Relaxed structures: LuV on amorphous ZrO2

The learned potential PET-MAD made the oxide and the electrode by melting and quenching. DFT then relaxed the atoms toward forces of 0.1 eV/Å.

A periodic stack of oxide and electrode (Lu28O84V28Zr42), relaxed in r2SCAN:
182
Lattice="10.5 0 0 0 10.5 0 0 0 25.1849" pbc="T T T"
Zr 1.136 6.12 0.094
O 8.086 7.883 0.645
Zr 9.857 2.596 0.762
Zr 9.585 9.541 0.762
O 3.328 0.483 0.945
O 0.417 0.783 0.904
O 0.521 4.341 0.889
Zr 6.778 1.038 1.032
O 5.277 2.654 1.044
O 0.254 7.723 1.084
O 5.087 8.312 1.217
O 7.976 2.908 1.471
Zr 6.489 4.42 1.63
O 4.817 5.729 1.61
O 2.724 2.789 1.848
O 7.929 9.98 1.942
O 2.123 6.117 2.044
Zr 1.847 0.251 2.29
Zr 7.036 8.091 2.326
O 2.506 8.826 2.303
O 7.495 5.947 2.522
Zr 3.915 7.308 2.609
O 5.756 0.846 2.8
Zr 1.488 4.256 2.789
O 0.077 2.676 2.859
O 0.076 9.605 2.872
Zr 4.462 2.301 3.101
Zr 0.822 7.619 3.11
O 5.703 3.862 3.473
O 0.033 5.694 3.588
O 8.572 7.92 3.744
O 5.483 7.859 3.764
O 2.972 0.882 3.873
O 2.686 3.759 4.3
Zr 8.588 5.829 4.336
O 2.605 7.223 4.31
O 8.215 0.999 4.455
Zr 9.743 2.307 4.647
Zr 9.28 9.634 4.807
O 8.281 3.872 4.923
O 0.284 8.107 5.221
O 0.269 0.644 5.252
O 5.005 2.122 5.316
O 6.751 6.07 5.337
Zr 6.04 4.093 5.705
O 7.387 9.428 5.692
Zr 3.398 0.764 5.821
O 0.303 3.623 5.815
Zr 6.686 0.865 5.868
Zr 5.926 7.927 5.901
O 4.202 4.929 6.155
Zr 2.103 7.725 6.165
O 4.963 10.056 6.195
Zr 2.264 4.174 6.278
O 2.347 9.715 6.705
O 4.059 7.535 6.768
O 2.561 2.22 6.949
O 7.109 2.623 7.084
O 1.317 6.009 7.055
Lu 9.187 3.929 7.246
Lu 0.419 0.34 7.422
V 7.13 6.099 7.445
Lu 9.766 7.394 7.427
V 8.04 9.6 7.583
V 4.725 5.885 7.817
V 8.235 1.362 8.323
Lu 4.14 9.083 8.316
V 6.968 7.914 8.905
Lu 3.024 2.514 9.046
Lu 6.432 3.63 9.006
Lu 1.277 5.527 9.233
V 10.432 2.156 9.812
V 8.406 6.111 9.853
V 5.649 6.336 10.031
Lu 6.242 0.104 10.071
Lu 9.434 9.544 10.197
V 4.037 4.981 10.258
V 9.322 3.795 10.387
V 8.066 1.936 10.79
Lu 2.025 0.049 10.93
Lu 3.204 7.571 11.424
V 7.435 5.047 11.603
Lu 4.851 2.501 11.891
Lu 1.713 3.641 11.891
Lu 6.828 8.139 11.94
Lu 10.268 6.809 12.047
Lu 9.981 1.288 12.792
V 4.293 10.003 12.87
V 7.48 3.524 13.217
Lu 5.025 5.567 13.207
V 0.922 9.3 13.501
V 2.425 1.126 13.559
V 9.864 4.239 13.842
Lu 6.872 0.625 13.872
V 8.948 9.183 13.895
Lu 1.878 5.732 14.146
Lu 8.018 6.427 14.361
V 2.829 8.453 14.416
V 5.068 8.535 14.392
V 5.265 2.912 14.699
V 3.462 3.376 14.817
V 1.007 2.55 14.943
V 4.035 0.392 15.137
V 8.843 2.85 15.074
V 9.417 10.317 15.343
V 1.429 10.475 15.572
Lu 0.201 7.759 16.038
Lu 4.36 6.111 16.361
Lu 6.926 8.648 16.73
V 3.457 9.073 16.666
Lu 0.413 4.647 16.828
Lu 7.418 4.77 16.787
Lu 6.202 1.491 17.255
Lu 2.662 1.843 17.326
Lu 9.724 1.758 17.558
O 6.338 3.524 18.163
O 0.591 7.691 18.279
O 6.15 10.06 18.293
Zr 0.863 9.818 18.521
O 4.206 5.564 18.582
O 4.435 1.599 18.667
O 1.289 5.213 18.768
O 2.749 9.076 18.765
O 7.902 1.506 18.889
O 7.992 5.442 18.906
O 7.536 8.024 18.95
O 1.127 1.369 19.009
Zr 2.556 6.887 18.96
O 9.747 3.403 19.1
Zr 9.361 7.027 19.223
Zr 6.054 6.513 19.279
Zr 4.572 3.532 19.4
Zr 4.371 10.109 19.497
Zr 1.234 3.407 19.725
Zr 7.802 3.463 19.732
Zr 7.73 10.121 19.673
O 9.631 9.23 19.869
O 4.835 8.044 19.957
O 6.078 4.832 20.514
O 3.123 3.766 20.759
O 5.874 2.5 20.888
O 2.595 6.875 20.915
O 9.873 6.448 21.043
O 5.96 10.091 21.017
O 3.504 0.656 21.16
O 8.362 0.475 21.488
O 1.25 9.229 21.635
O 8.418 3.478 21.686
O 0.756 3.842 21.701
Zr 5.822 8.077 21.86
Zr 9.74 9.494 21.995
O 7.854 8.378 22.054
Zr 5.322 1.178 22.349
Zr 9.783 5.029 22.525
Zr 6.22 4.212 22.558
Zr 2.331 7.799 22.638
Zr 2.069 0.524 22.706
O 0.023 0.768 22.702
Zr 2.658 4.237 22.67
O 4.535 5.613 22.709
O 7.733 5.651 22.735
O 4.104 8.781 22.741
Zr 8.764 1.852 23.032
O 4.475 3.086 23.125
O 1.434 5.93 23.186
O 6.797 2.205 23.373
O 1.997 2.459 23.642
O 3.878 0.783 23.758
Zr 8.108 7.325 23.913
O 6.033 7.508 23.9
O 9.649 3.338 24.048
O 9.581 8.892 23.95
O 2.049 9.561 24.055
O 9.748 6.119 24.282
Zr 4.691 6.103 24.729
O 3.106 4.596 24.802
O 6.29 4.793 24.781
O 3.005 7.349 24.77
O 5.909 10.428 24.845
Zr 4.051 9.451 24.913
O 8.661 0.941 25
Zr 3.497 2.478 25.073

A periodic stack of oxide and electrode (Lu28O84V28Zr42), relaxed in r2SCAN:
182
Lattice="10.5 0 0 0 10.5 0 0 0 25.1207" pbc="T T T"
O 5.998 6.962 0.021
O 3.159 8.75 0.136
Zr 7.436 5.566 0.178
Zr 9.899 3.249 0.578
Zr 7.566 0.926 0.652
O 3.432 1.389 0.695
Zr 2.496 3.227 0.688
O 0.946 4.736 0.878
Zr 9.607 8.815 1.182
O 3.488 6.608 1.531
O 0.634 7.21 1.505
O 8.192 2.743 1.61
O 9.033 5.069 1.634
O 0.668 2.328 1.888
O 6.335 5.015 1.923
Zr 2.379 8.446 2.025
O 8.79 0.111 2.12
O 6.143 1.135 2.077
O 0.779 9.753 2.094
O 3.501 3.471 2.515
O 8.745 7.653 2.573
O 3.732 9.852 2.643
Zr 4.24 1.406 2.819
Zr 4.525 5.389 2.779
Zr 0.136 5.719 2.912
Zr 7.831 4.083 3.16
Zr 0.316 0.855 3.309
O 6.435 9.294 3.36
O 1.929 5.225 3.744
Zr 7.294 0.672 3.906
O 2.292 1.456 3.903
O 6.532 2.877 3.939
O 5.21 6.988 3.854
O 2.698 7.879 3.956
O 9.171 1.789 4.064
O 9.543 4.408 4.247
Zr 7.646 7.973 4.192
Zr 4.578 9.003 4.33
O 5.198 0.659 4.548
O 7.381 5.798 4.614
O 10.491 6.795 4.59
Zr 2.644 3.406 4.688
O 4.515 4.565 4.695
O 8.539 9.724 4.778
O 0.617 10.302 5.139
Zr 1.907 6.7 5.464
Zr 5.413 2.614 5.662
O 0.895 2.542 5.822
Zr 5.622 6.107 5.845
O 7.23 1.484 5.909
O 6.024 8.247 5.929
O 3.489 9.681 5.912
Zr 9.083 5.714 6.017
Zr 9.271 2.442 6.062
O 8.611 7.684 6.149
Zr 2.141 0.663 6.242
O 3.516 2.239 6.446
O 2.23 4.845 6.374
O 3.751 6.935 6.521
Zr 9.837 9.322 6.462
O 8.199 3.991 6.849
O 0.852 7.806 6.843
O 5.253 4.358 7.057
O 9.309 0.728 7.159
V 0.924 3.795 7.447
Lu 4.54 8.772 7.568
V 7.326 0.406 7.676
V 7.385 7.686 7.669
Lu 3.613 5.396 8.144
V 9.744 4.35 8.35
Lu 6.79 4.076 8.55
Lu 3.897 1.937 8.714
Lu 0.424 7.136 8.83
Lu 9.844 1.323 9.166
V 6.824 1.078 9.304
V 8.012 8.975 9.55
Lu 2.013 10.012 9.488
V 8.311 6.359 9.663
V 6.156 6.832 9.698
Lu 1.451 3.662 10.373
Lu 5.158 9.504 10.724
V 5.704 2.764 11.03
V 4.611 4.278 11.086
V 8.448 3.604 11.201
Lu 2.952 6.701 11.163
V 7.202 4.97 11.635
V 7.725 8.075 11.799
Lu 10.453 9.374 11.751
Lu 10.222 6.036 12.021
V 5.658 6.819 11.951
Lu 3.147 1.218 12.119
Lu 7.596 0.685 12.154
Lu 0.136 2.257 12.889
V 6.135 8.85 13.441
Lu 2.97 8.605 13.739
Lu 2.741 4.122 13.775
Lu 6.006 3.18 13.936
V 5.104 6.135 13.885
V 7.557 7.018 14.106
V 8.812 9.477 14.236
V 4.857 0.407 14.359
Lu 8.925 4.591 14.408
V 10.257 7.751 14.619
V 0.638 0.067 14.74
V 8.673 1.606 14.778
V 2.338 0.866 14.94
V 1.023 6.305 15.043
V 6.785 0.402 15.107
V 3.571 6.065 15.802
V 6.055 5.493 15.933
Lu 5.449 8.34 16.154
Lu 0.549 2.952 16.267
V 4.273 3.832 16.661
Lu 1.867 8.756 16.772
Lu 7.407 3.138 16.987
Lu 8.682 6.666 17.066
Lu 9.006 10.317 17.09
Lu 4.472 0.705 17.489
O 5.562 2.519 17.878
Zr 2.005 5.6 17.93
O 8.428 8.557 18.27
O 0.641 2.931 18.417
O 2.828 10.07 18.358
O 3.611 4.278 18.509
Lu 5.213 5.933 18.649
O 1.561 7.522 18.693
Lu 1.11 0.822 18.954
O 8.193 3.121 19.062
Zr 6.568 8.997 19.119
O 9.433 6.324 19.258
Zr 10.257 8.441 19.317
O 9.581 0.235 19.394
Zr 9.88 4.205 19.429
O 6.903 0.399 19.82
Zr 6.318 2.519 19.822
Zr 3.045 8.58 19.8
O 4.364 1.536 20.006
O 6.656 7.045 20.072
Zr 3.182 3.26 20.228
O 1.435 4.897 20.175
O 3.825 6.556 20.264
O 1.252 9.511 20.4
O 1.831 1.827 20.714
O 4.909 9.151 20.66
O 5.197 3.887 20.927
Zr 8.641 6.731 21.209
Zr 8.712 0.359 21.258
O 8.785 4.739 21.304
O 9.368 8.738 21.296
Zr 5.463 0.614 21.634
O 9.816 2.33 21.636
Zr 5.281 7.356 21.676
Zr 2.202 5.919 21.831
O 7.199 1.951 21.872
O 2.577 7.95 21.871
O 2.82 3.887 22.19
O 0.175 6.679 22.325
O 7.128 9.824 22.302
Zr 0.807 8.892 22.544
Zr 1.104 1.657 22.583
O 7.147 7.064 22.609
O 10.264 0.145 22.653
Zr 8.41 3.344 22.764
O 4.377 5.922 22.801
O 2.276 0.007 23.096
O 4.566 1.774 23.097
Zr 4.772 3.825 23.102
O 4.888 8.471 23.391
O 6.703 4.251 23.799
O 2.103 6.19 23.954
Zr 6.988 8.656 24.019
O 9.335 4.716 24.182
O 1.081 2.677 24.327
O 8.738 2.066 24.375
O 0.336 8.425 24.443
Zr 3.954 10.471 24.357
Zr 0.215 6.322 24.629
Zr 3.954 6.933 24.654
O 5.974 10.383 24.816
O 3.94 4.294 24.897
O 8.436 9.752 24.907
O 8.637 7.183 24.965

A periodic stack of oxide and electrode (Lu28O84V28Zr42), relaxed in r2SCAN:
182
Lattice="10.5 0 0 0 10.5 0 0 0 25.0627" pbc="T T T"
Zr 7.749 9.399 0.047
O 3.043 2.173 0.103
O 5.994 5.178 0.182
Zr 7.645 2.014 0.265
Zr 4.26 3.962 0.262
O 1.917 8.169 0.359
O 9.371 3.363 0.534
O 1.059 0.709 0.849
O 2.894 5.344 0.8
O 9.84 8.845 0.872
O 8.793 0.551 1.023
O 6.256 0.195 1.105
O 3.637 10.376 1.427
Zr 6.185 6.788 1.458
O 8.278 5.635 1.64
O 0.442 6.004 1.741
O 4.752 8.131 1.687
O 1.391 3.255 1.834
O 7.153 2.987 1.937
O 7.439 8.371 1.941
Zr 2.751 1.694 2.184
Zr 2.573 8.703 2.213
O 4.269 3.263 2.268
Zr 9.463 7.322 2.263
Zr 10.176 0.05 2.446
Zr 8.952 3.814 2.733
Zr 1.855 5.005 2.879
Zr 5.538 9.769 2.915
O 2.675 6.874 3.093
O 1.775 0.101 3.17
O 5.963 5.982 3.236
O 0.525 8.497 3.155
O 9.865 1.993 3.298
Zr 5.871 2.602 3.521
O 4.336 1.035 3.563
O 6.742 0.761 3.86
O 0.083 4.477 4.048
O 3.821 9.053 3.968
O 9.158 9.913 4.071
O 7.635 3.735 4.239
O 8.82 6.829 4.203
O 2.294 2.422 4.449
O 6.465 8.701 4.483
O 2.783 5.071 4.843
Zr 6.711 6.735 4.868
Zr 2.921 0.345 4.997
Zr 3.086 7.194 5.094
Zr 0.315 2.432 5.167
Zr 0.16 8.954 5.239
O 5.258 3.266 5.338
O 0.694 0.5 5.55
Zr 7.579 10.17 5.477
O 0.901 6.924 5.596
Zr 9.721 5.662 5.817
O 2.231 9.061 5.838
O 4.903 6.69 5.854
Zr 3.332 3.578 6.194
O 7.959 1.477 6.3
O 9.455 3.627 6.258
O 8.982 8.803 6.315
Zr 7.163 3.381 6.44
O 7.622 5.597 6.381
O 3.387 1.124 6.856
O 1.407 2.998 6.949
V 1.515 6.406 7.584
O 3.196 5.01 7.861
Lu 2.923 9.431 7.852
Lu 4.647 6.702 8.005
V 7.575 1.031 8.151
V 4.909 1.276 8.283
Lu 10.034 3.479 8.344
Lu 8.771 8.792 8.399
V 5.796 9.653 8.463
Lu 7.704 5.69 8.621
Lu 2.163 1.857 8.706
V 4.871 3.693 8.805
V 0.108 6.348 8.78
V 7.14 2.943 9.294
Lu 2.559 5.02 10.026
V 6.473 7.993 10.105
V 3.711 0.233 10.43
Lu 9.996 0.499 10.36
Lu 1.623 8.282 10.401
V 4.672 8.483 10.558
V 4.338 2.574 10.656
Lu 6.613 0.521 10.918
Lu 5.704 5.336 11.344
Lu 9.145 7.303 11.31
V 1.744 2.243 11.573
Lu 9.041 3.573 11.57
V 1.292 10.241 12.652
Lu 0.866 5.258 12.832
V 3.492 3.693 13.033
Lu 6.49 8.546 13.05
Lu 4.084 0.573 13.442
V 1.196 2.315 13.377
Lu 3.04 7.824 13.422
Lu 8.994 0.573 13.578
V 8.123 5.606 13.562
Lu 6.444 2.887 13.672
Lu 10.234 7.966 14.262
V 1.344 10.4 14.562
V 9.235 3.63 14.66
V 3.26 3.335 14.789
Lu 5.251 5.906 14.945
V 6.607 0.183 15.411
V 7.558 8.07 15.554
V 8.405 5.612 15.741
V 5.154 8.898 15.711
Lu 1.103 5.384 16.046
V 8.444 1.63 16.194
V 9.537 10.032 16.241
Lu 0.651 2.242 16.434
Lu 2.354 8.457 16.724
Lu 6.359 3.282 16.919
Lu 3.519 1.18 17.059
V 9.456 7.902 17.183
V 9.293 4.177 17.448
V 7.487 9.614 17.379
O 1.994 6.435 17.673
Lu 6.732 6.575 17.916
O 5.106 5.004 18.076
O 4.882 2.193 18.283
O 2.825 9.932 18.262
O 1.64 1.751 18.375
Zr 4.843 9.285 18.691
Zr 3.624 6.306 18.899
O 0.019 8.226 18.857
Zr 0.722 10.308 18.937
O 7.207 3.395 19.142
Lu 8.02 1.322 19.302
Zr 0.511 6.25 19.292
O 6.923 9.78 19.32
O 9.68 4.613 19.367
O 5.295 7.464 19.548
Zr 0.552 2.955 19.668
Zr 5.198 3.623 19.66
Zr 8.607 8.456 19.875
O 7.387 6.18 19.951
O 1.771 4.696 20.106
O 2.272 7.296 20.206
O 9.353 10.322 20.535
O 4.4 10.198 20.609
O 4.271 5.344 20.743
Zr 8.299 4.521 20.849
O 1.691 9.916 20.863
O 9.254 2.577 20.968
O 9.739 6.864 20.981
O 4.143 2.636 21.107
O 6.941 1.206 21.367
O 6.333 4.16 21.397
Zr 5.928 6.518 21.394
O 1.663 2.449 21.488
Zr 2.914 0.83 21.617
O 7.344 8.286 21.717
Zr 2.546 8.155 21.946
Zr 2.737 4.259 21.963
Zr 5.91 9.809 21.96
O 4.637 7.965 22.09
Zr 8.993 0.893 22.256
O 7.811 5.767 22.561
Zr 5.855 2.617 22.684
O 4.68 0.883 22.834
O 2.578 6.21 22.863
Zr 9.177 7.419 22.862
O 0.781 7.958 23.132
O 4.337 3.969 23.284
O 9.257 9.441 23.438
O 2.558 10.065 23.353
O 0.039 1.243 23.574
O 7.676 3.306 23.61
O 7.507 0.662 23.726
O 1.495 4.083 23.774
O 5.798 9.34 24.025
O 9.966 5.925 24.128
Zr 0.702 9.717 24.385
Zr 8.114 5.115 24.603
Zr 1.467 6.255 24.581
O 7.742 7.343 24.619
Zr 4.654 0.333 24.822
O 5.598 2.264 24.797
Zr 0.81 2.623 24.938

A periodic stack of oxide and electrode (Lu28O84V28Zr42), relaxed in r2SCAN:
182
Lattice="10.5 0 0 0 10.5 0 0 0 24.7684" pbc="T T T"
Zr 7.352 5.191 0.003
O 8.294 2.847 0.137
Zr 6.482 1.644 0.172
Zr 3.783 5.901 0.395
Zr 3.723 9.54 0.401
O 7.784 10.396 0.426
O 1.785 5.893 0.465
O 10.132 1.213 1
O 0.177 3.699 1.154
O 7.936 7.156 1.164
O 4.816 1.277 1.434
O 3.355 7.762 1.362
O 10.086 9.044 1.44
O 2.334 10.394 1.477
O 3.144 4.066 1.561
O 5.513 9.035 1.75
O 10.363 6.435 1.832
O 7.714 4.529 1.946
O 5.168 5.985 2.043
Zr 8.993 2.827 2.215
O 7.207 1.732 2.255
Zr 1.293 5.03 2.337
Zr 0.613 0.079 2.465
Zr 3.614 2.408 2.669
Zr 9.134 7.749 2.87
Zr 6.313 0.033 3.039
Zr 4.349 7.547 3.104
O 7.994 9.454 3.289
Zr 6.442 5.117 3.39
O 1.934 1.479 3.451
O 2.709 6.41 3.547
O 9.826 1.425 3.604
O 10.12 4.054 3.625
O 4.923 3.667 3.768
O 2.209 3.926 4.021
O 7.68 6.607 4.027
O 4.716 1.105 4.13
O 0.083 9.277 4.085
O 10.198 6.705 4.428
O 5.159 8.988 4.415
O 7.487 3.844 4.673
Zr 0.75 2.636 4.785
O 5.145 6.315 4.755
O 7.199 0.876 4.875
Zr 9.033 10.423 5.068
Zr 6.013 2.492 5.249
Zr 3.463 5.044 5.181
Zr 9.053 5.277 5.296
Zr 0.776 7.869 5.721
Zr 4.171 10.295 5.813
O 8.013 8.894 5.934
Zr 6.461 7.629 5.962
O 2.422 9.194 6.037
O 10.394 1.242 6.146
O 10.302 3.886 6.248
O 2.278 6.406 6.255
O 4.935 3.963 6.402
O 7.581 5.924 6.599
O 5.118 1.344 6.761
O 5.18 8.999 7.144
Lu 1.17 10.481 7.394
Lu 3.534 2.725 7.649
Lu 1.012 5.169 7.614
Lu 9.491 2.501 7.732
V 8.909 8.923 7.659
Lu 3.286 7.775 7.773
Lu 6.38 4.646 7.989
V 8.664 6.673 8.183
Lu 6.027 0.467 8.509
V 6.177 7.967 8.758
V 0.111 7.878 9.028
V 9.144 4.88 9.831
V 4.769 6.183 9.837
V 1.278 3.039 9.908
V 7.988 8.95 9.924
V 2.988 5.225 10.032
Lu 3.093 0.632 10.138
V 4.684 3.07 10.163
Lu 10.203 0.19 10.414
Lu 7.647 2.572 10.394
V 7.078 6.39 10.539
V 0.554 5.665 10.555
Lu 2.347 8.057 10.878
V 9.285 7.23 11.176
V 0.151 3.148 11.374
Lu 5.503 8.826 11.421
V 5.811 4.358 11.702
V 4.115 6.134 12.232
Lu 5.675 1.295 12.487
Lu 3.067 3.367 12.503
V 0.113 8.721 12.558
V 8.309 8.946 12.578
Lu 8.801 4.724 12.852
Lu 1.832 0.52 13.144
Lu 8.964 1.46 13.409
Lu 1.29 6.144 13.394
Lu 6.54 6.784 13.847
V 3.677 8.154 13.774
V 6.115 3.781 14.016
V 3.905 5.465 14.302
V 9.454 7.589 14.444
V 4.142 9.826 14.537
V 1.424 8.71 14.879
V 10.259 9.856 14.933
V 4.331 1.988 14.982
Lu 0.822 3.344 15.009
Lu 7.245 9.743 15.199
V 6.855 2.678 15.42
V 5.091 1.116 16.438
Lu 8.684 5.125 16.367
Lu 2.085 0.58 16.524
Lu 4.748 4.368 16.569
Lu 4.569 7.92 16.711
Lu 1.555 6.133 16.821
Lu 9.066 1.506 16.917
Lu 9.555 8.521 17.462
O 5.223 6.172 17.817
O 0.396 1.914 18.087
O 10.321 6.237 18.206
O 2.928 7.257 18.156
O 7.645 5.35 18.274
O 2.237 4.476 18.472
Zr 6.643 10.25 18.478
O 2.7 0.266 18.6
Zr 7.018 3.366 18.655
O 4.889 3.805 18.717
Zr 0.211 3.848 18.797
O 5.082 8.819 18.759
O 7.732 1.467 18.882
Zr 6.798 6.944 19.035
O 0.739 8.758 18.98
Zr 3.533 2.279 19.326
Zr 3.806 5.589 19.294
O 8.011 8.651 19.267
Zr 0.674 0.35 19.52
Zr 3.124 8.878 19.488
O 8.913 3.523 19.856
Zr 0.172 6.989 20.125
O 9.427 0.257 20.393
O 1.647 2.121 20.392
O 5.394 6.374 20.479
O 0.387 4.995 20.73
O 8.583 6.657 20.746
O 2.347 6.969 20.664
O 6.75 10.421 20.78
O 4.214 1.261 20.903
O 6.711 3.357 20.871
O 3.584 4.091 20.898
O 1.937 10.047 21.018
Zr 8.046 1.619 21.181
O 4.177 8.725 21.351
Zr 8.456 4.728 21.537
O 10.42 8.445 21.514
Zr 8.469 8.99 21.476
Zr 2.021 4.978 22.054
Zr 5.228 10.402 22.15
Zr 2.286 1.467 22.33
O 9.111 2.966 22.381
Zr 5.169 7.009 22.427
Zr 2.04 8.499 22.446
Zr 5.23 3.52 22.472
O 6.746 5.213 22.616
O 6.584 8.493 22.56
O 8.608 0.133 22.685
O 6.422 1.704 22.788
O 1.126 6.555 22.905
O 1.396 3.428 23.041
O 3.954 5.275 23.114
O 3.829 2.331 23.233
O 3.093 10.258 23.268
O 0.553 1.04 23.391
O 3.626 7.748 23.674
O 9.187 5.365 23.81
O 8.861 8.281 23.752
Zr 10.244 2.81 24.123
O 0.922 8.805 24.096
O 5.491 10.178 24.183
Zr 9.775 10.136 24.341
O 5.855 6.726 24.435
O 5.848 3.709 24.562
Zr 10.46 6.962 24.6
Zr 6.998 8.578 24.763

A periodic stack of oxide and electrode (Lu28O84V28Zr42), relaxed in r2SCAN:
182
Lattice="10.5 0 0 0 10.5 0 0 0 24.9486" pbc="T T T"
Zr 2.104 7.819 0.024
Zr 2.263 2.965 0.128
Zr 9.743 0.392 0.24
Zr 7.53 3.76 0.396
Zr 9.816 6.136 0.717
O 6.178 10.4 0.879
O 3.501 1.494 0.996
O 0.873 4.323 1.133
O 8.695 2.091 1.188
O 3.618 6.761 1.226
O 0.84 1.649 1.257
O 3.468 4.205 1.317
O 6.031 2.427 1.373
O 6.029 5 1.36
O 2.963 9.291 1.411
O 6.156 7.75 1.538
O 1.022 7.009 1.591
O 8.834 9.982 1.85
O 8.667 4.662 1.948
O 8.944 7.245 2.212
Zr 7.294 0.806 2.307
Zr 2.344 0.552 2.408
Zr 2.172 5.503 2.428
Zr 10.233 3.148 2.602
Zr 4.344 8.232 2.609
Zr 7.154 6.365 2.723
Zr 5.128 3.554 2.794
O 3.849 1.952 3.501
O 5.761 9.507 3.542
Zr 9.34 8.862 3.559
O 0.713 10.017 3.561
O 1.374 2.217 3.742
O 0.515 4.819 3.69
O 2.798 7.135 3.711
O 6.648 4.545 3.844
O 3.519 4.604 3.804
O 5.337 6.85 3.896
O 3.26 9.857 3.909
O 6.362 1.788 3.96
O 9.214 2.028 4.013
O 7.813 7.585 4.354
Zr 4.856 0.504 4.607
O 0.155 7.582 4.738
Zr 1.958 8.541 5.07
Zr 0.306 1.031 5.154
Zr 2.899 3 5.186
Zr 7.853 1.044 5.404
Zr 6.234 8.285 5.367
O 9.236 9.922 5.368
Zr 3.756 6.052 5.453
Zr 0.148 5.778 5.594
Zr 6.764 4.649 5.851
O 4.029 8.2 5.916
O 4.71 3.965 5.957
O 2.012 4.713 5.98
O 6.235 10.315 6.071
O 3.949 1.356 6.226
O 8.673 5.398 6.184
O 1.228 9.985 6.361
O 1.461 2.175 6.468
O 5.946 6.436 6.454
O 7.089 2.743 6.589
O 9.519 1.428 6.762
Lu 9.647 9.747 7.594
Lu 2.605 0.448 7.731
Lu 5.145 2.51 7.685
Lu 1.67 3.812 7.969
Lu 7.968 6.77 7.956
Lu 4.65 7.738 8.079
V 6.592 9.792 8.058
Lu 8.489 2.379 8.313
Lu 1.307 7.09 8.836
V 4.214 5.028 9.582
V 4.784 10.293 9.884
V 6.013 5.475 9.957
Lu 9.978 4.825 10.144
V 9.359 8.318 10.102
V 7.598 10.481 10.055
V 6.692 8.408 10.25
Lu 2.841 2.298 10.533
Lu 1.317 9.839 10.724
Lu 6.026 2.398 10.899
V 8.055 6.546 11.146
V 2.208 5.149 11.177
Lu 3.725 7.702 11.31
Lu 9.658 1.77 11.418
V 0.345 7.121 11.845
V 4.799 5.062 12.068
V 5.636 9.657 12.235
V 4.178 0.511 12.392
Lu 8.715 9.322 12.716
Lu 7.735 4.351 12.916
V 0.233 5.031 12.87
V 6.308 7.178 12.852
V 1.468 2.864 13.005
V 3.939 2.98 13.175
V 2.597 5.63 13.415
Lu 1.198 0.004 13.986
Lu 6.752 1.314 13.972
V 8.871 6.694 14.039
V 9.805 2.571 14.218
V 0.294 7.323 14.62
Lu 3.929 8.562 14.598
V 6.895 8.326 14.783
Lu 5.249 4.914 14.889
V 2.389 3.894 15.011
V 3.85 1.288 15.074
V 10.487 4.795 15.223
V 9.14 0.7 15.628
V 8.692 8.92 15.602
Lu 8.076 3.374 16.343
Lu 0.95 2.025 16.49
V 3.29 0.381 16.595
Lu 2.177 6.114 16.791
Lu 9.034 6.602 17.13
Lu 0.704 9.379 17.067
Lu 6.319 10.293 17.126
Lu 5.594 6.788 17.403
Lu 4.01 3.257 17.835
O 3.501 7.069 18.23
O 4.371 0.622 18.362
Zr 9.015 1.215 18.563
O 8.653 3.417 18.62
O 7.397 6.523 18.646
O 5.762 8.613 18.601
Zr 0.295 4.233 18.706
O 2.313 4.764 18.672
O 0.484 2.142 18.849
Zr 3.642 9.029 18.771
O 7.032 0.762 18.885
O 10.294 6.298 18.916
O 5.064 4.995 18.964
O 1.406 9.096 19.197
Zr 2.158 0.886 19.326
Zr 7.07 4.516 19.345
O 3.526 2.392 19.965
Zr 3.502 5.825 20.008
O 8.701 8.65 20.136
Zr 5.426 0.97 20.167
Zr 6.83 7.756 20.25
O 6.252 2.925 20.312
Zr 0.131 7.801 20.27
O 3.675 10.106 20.685
O 4.738 7.423 20.783
O 8.991 1.127 20.903
O 0.517 4.119 20.896
O 1.879 6.827 20.963
O 6.94 5.729 21.076
O 6.352 9.819 21.092
O 1.409 1.404 21.377
O 3.317 4.661 21.624
Zr 10.063 2.611 21.842
O 9.887 6.407 21.773
O 10.497 9.3 21.865
Zr 8.497 9.852 21.886
Zr 3.035 2.685 21.987
O 8.338 3.727 21.982
O 4.972 1.795 22.173
Zr 6.35 3.386 22.332
Zr 4.519 8.811 22.269
O 7.435 7.974 22.363
Zr 1.266 5.585 22.484
Zr 8.203 6.011 22.793
Zr 1.389 10.41 22.897
O 1.399 3.57 23.246
O 2.704 8.848 23.152
O 10.273 1.289 23.436
O 2.81 1.283 23.601
O 5.406 10.013 23.585
O 6.446 4.919 23.721
O 6.881 2.266 23.917
O 4.165 3.471 23.943
O 2.823 6.085 23.857
O 5.178 7.44 23.862
O 8.324 9.943 23.964
O 0.484 6.776 24.062
O 9.068 4.674 24.286
Zr 5.076 1.282 24.535
Zr 4.59 5.528 24.684
O 8.165 7.045 24.66
Zr 6.74 8.617 24.672
O 0.764 9.638 24.767
